Relaxed point defects in Nb2AlB6 (P6/mmm)

Each is one defect in a periodic cell, named by the atoms that it adds and removes. Nearby atoms may have rearranged, and its site needn't be the most stable one. Unless it was free, the lattice is the bulk crystal's, which may come from another functional.

One interstitial H atom (Al6B36HNb12), relaxed in r2SCAN with the lattice free:
55
Lattice="2.6462 -4.5834 13.4499 0.003 -0.0052 20.1724 -5.2815 0.0132 -26.8974" pbc="T T T"
Nb -2.645 -1.505 -10.152
B -1.774 -3.056 -8.467
B -3.546 -0.004 -8.414
B -1.746 -0.007 -8.41
Nb -2.641 -1.557 -6.727
B -1.748 -0.004 -5.052
B -1.784 -3.064 -5.014
B -3.54 0.001 -5.041
Nb -2.639 -1.505 -3.316
B -0.889 -4.573 -1.697
B -1.755 -3.068 -1.685
B -0.857 -1.508 -1.689
Nb -2.627 -1.533 -0.016
B -0.89 -4.566 1.678
B -1.757 -3.065 1.673
B -0.865 -1.51 1.684
B -3.543 -0.004 1.682
B -1.738 -0.002 1.664
Al 0 -0.002 3.341
Nb -0.011 -3.043 3.409
Nb -2.64 -1.534 3.362
B -0.874 -1.503 5.043
B 0.873 -1.515 5.033
B -1.773 -3.07 5.055
Nb 0.008 -3.068 6.709
Nb -2.623 -1.504 6.727
Al 0.101 -0.177 6.733
B -1.763 -3.072 8.389
B -0.859 -1.51 8.407
B 0.883 -1.532 8.417
Nb 0.014 -3.057 10.087
Al 0.001 -0.004 10.099
B -0.896 -4.571 11.768
B 0.911 -4.576 11.78
B 1.768 -3.064 11.784
B -0.873 -1.514 11.75
B 0.871 -1.51 11.763
Al 0.005 -0.011 13.446
Nb -0.02 -3.057 13.452
B 1.773 -3.074 15.097
B -0.878 -1.51 15.125
B 0.866 -1.503 15.111
Nb -0.005 -3.043 16.745
B 1.769 -3.066 18.34
B 0.902 -4.574 18.431
B 0.881 -1.528 18.467
H 1.861 -3.225 20.132
Nb 0.038 -3.072 20.17
Al 0.005 -0.01 20.162
B 0.914 -4.569 21.883
B 0.878 -1.523 21.864
B 1.765 -3.06 21.993
B 1.78 -3.086 25.225
B 1.781 -3.086 28.566
Al 2.644 -4.581 30.252
